Relaxed crystal structures

KAu3Pb6 (P21/m), relaxed in r2SCAN:
{"group": "P2_1/m", "cell": {"a": 10.882, "b": 4.712, "c": 11.001, "beta": 94.28}, "sites": [["K", "2e", 0.0918, 0.25, 0.2512], ["Au", "2e", 0.133, 0.25, 0.655], ["Au", "2e", 0.4756, 0.25, 0.3087], ["Au", "2e", 0.7932, 0.25, 0.9673], ["Pb", "2e", 0.0885, 0.25, 0.9195], ["Pb", "2e", 0.3876, 0.25, 0.0464], ["Pb", "2e", 0.3939, 0.25, 0.5635], ["Pb", "2e", 0.6721, 0.25, 0.7243], ["Pb", "2e", 0.7259, 0.25, 0.2284], ["Pb", "2e", 0.8831, 0.25, 0.5068]]}

PdCuAu3 (Cm), relaxed in r2SCAN:
{"group": "Im", "cell": {"a": 6.368, "b": 3.986, "c": 6.253, "beta": 89.19}, "sites": [["Pd", "2a", 0, 0, 0], ["Cu", "2a", 0.204, 0, 0.3978], ["Au", "2a", 0.8012, 0, 0.6063], ["Au", "2a", 0.6005, 0, 0.1938], ["Au", "2a", 0.4027, 0, 0.7935]]}

Pd3Cu2Au10 (Cm), relaxed in r2SCAN:
{"group": "Cm", "cell": {"a": 4.923, "b": 8.552, "c": 11.705, "beta": 97.88}, "sites": [["Au", "2a", 0, 0, 0], ["Au", "4b", -0.0002, 0.3377, 0.0002], ["Cu", "2a", 0.4116, 0, 0.2052], ["Au", "4b", 0.4045, 0.3346, 0.2032], ["Pd", "2a", 0.8062, 0, 0.4015], ["Au", "4b", 0.8142, 0.3346, 0.4019], ["Au", "2a", 0.209, 0, 0.6024], ["Pd", "4b", 0.2044, 0.3356, 0.6025], ["Cu", "2a", 0.6028, 0, 0.7939], ["Au", "4b", 0.5976, 0.332, 0.7975]]}

PdCuAu3 (C2/m), relaxed in r2SCAN:
{"group": "C2/m", "cell": {"a": 9.744, "b": 5.654, "c": 11.995, "beta": 106.25}, "sites": [["Pd", "2a", 0, 0, 0], ["Pd", "2b", 0, 0.5, 0], ["Au", "4e", 0.25, 0.25, 0], ["Cu", "4i", 0.3978, 0, 0.1963], ["Pd", "4i", 0.8969, 0, 0.2016], ["Au", "8j", 0.6482, 0.2479, 0.2002], ["Cu", "4i", 0.7983, 0, 0.3965], ["Au", "4i", 0.2974, 0, 0.402], ["Au", "8j", 0.0457, 0.2496, 0.3977]]}

Au2Sn3 (P63/mmc), relaxed in r2SCAN:
{"group": "P6_3/mmc", "cell": {"a": 4.602, "c": 13.289}, "sites": [["Au", "4f", "1/3", "2/3", 0.1421], ["Sn", "2b", 0, 0, 0.25], ["Sn", "4f", "1/3", "2/3", 0.9264]]}

Pd2Au10Sn3 (Cm), relaxed in r2SCAN:
{"group": "Im", "cell": {"a": 6.576, "b": 12.544, "c": 6.609, "beta": 93.07}, "sites": [["Sn", "2a", 0, 0, 0], ["Sn", "4b", 0.0109, 0.3263, 0.0203], ["Au", "2a", 0.2124, 0, 0.3988], ["Pd", "4b", 0.2221, 0.3303, 0.3961], ["Au", "2a", 0.8067, 0, 0.6039], ["Au", "4b", 0.8341, 0.3361, 0.6128], ["Au", "2a", 0.6269, 0, 0.196], ["Au", "4b", 0.6187, 0.3352, 0.205], ["Au", "2a", 0.4166, 0, 0.8117], ["Au", "4b", 0.41, 0.3327, 0.8148]]}

Pd4Cu5Au11 (C2/m), relaxed in r2SCAN:
{"group": "C2/m", "cell": {"a": 9.714, "b": 5.602, "c": 11.91, "beta": 105.47}, "sites": [["Cu", "2a", 0, 0, 0], ["Au", "2b", 0, 0.5, 0], ["Pd", "4e", 0.25, 0.25, 0], ["Cu", "4i", 0.3963, 0, 0.1922], ["Pd", "4i", 0.9003, 0, 0.1954], ["Au", "8j", 0.6525, 0.2511, 0.1977], ["Cu", "4i", 0.7983, 0, 0.3941], ["Au", "4i", 0.2966, 0, 0.4043], ["Au", "8j", 0.0436, 0.2499, 0.395]]}

Pd2Pt2Cu5Au11 (C2/m), relaxed in r2SCAN:
{"group": "C2/m", "cell": {"a": 9.706, "b": 5.595, "c": 11.939, "beta": 105.64}, "sites": [["Cu", "2a", 0, 0, 0], ["Au", "2b", 0, 0.5, 0], ["Pt", "4e", 0.25, 0.25, 0], ["Cu", "4i", 0.3953, 0, 0.1906], ["Pd", "4i", 0.9003, 0, 0.1943], ["Au", "8j", 0.6534, 0.2508, 0.2], ["Cu", "4i", 0.7984, 0, 0.3947], ["Au", "4i", 0.2958, 0, 0.4066], ["Au", "8j", 0.0416, 0.2501, 0.394]]}

Pd2Pt2Cu5Au11 (P4/mmm), relaxed in r2SCAN:
{"group": "P4/mmm", "cell": {"a": 4.035, "c": 19.092}, "sites": [["Pt", "2f", 0, 0.5, 0], ["Cu", "2g", 0, 0, 0.0872], ["Cu", "2h", 0.5, 0.5, 0.0871], ["Au", "4i", 0, 0.5, 0.1796], ["Pd", "2g", 0, 0, 0.2878], ["Au", "2h", 0.5, 0.5, 0.2883], ["Au", "4i", 0, 0.5, 0.3962], ["Cu", "1b", 0, 0, 0.5], ["Au", "1d", 0.5, 0.5, 0.5]]}

Pd2Pt2Cu5Au11 (P4/mmm), relaxed in r2SCAN:
{"group": "P4/mmm", "cell": {"a": 2.916, "c": 36.619}, "sites": [["Cu", "1a", 0, 0, 0], ["Pt", "2h", 0.5, 0.5, 0.0434], ["Cu", "2g", 0, 0, 0.0864], ["Pd", "2h", 0.5, 0.5, 0.1293], ["Cu", "2g", 0, 0, 0.1718], ["Au", "2h", 0.5, 0.5, 0.2171], ["Au", "2g", 0, 0, 0.2742], ["Au", "2h", 0.5, 0.5, 0.3307], ["Au", "2g", 0, 0, 0.3872], ["Au", "2h", 0.5, 0.5, 0.4436], ["Au", "1b", 0, 0, 0.5]]}
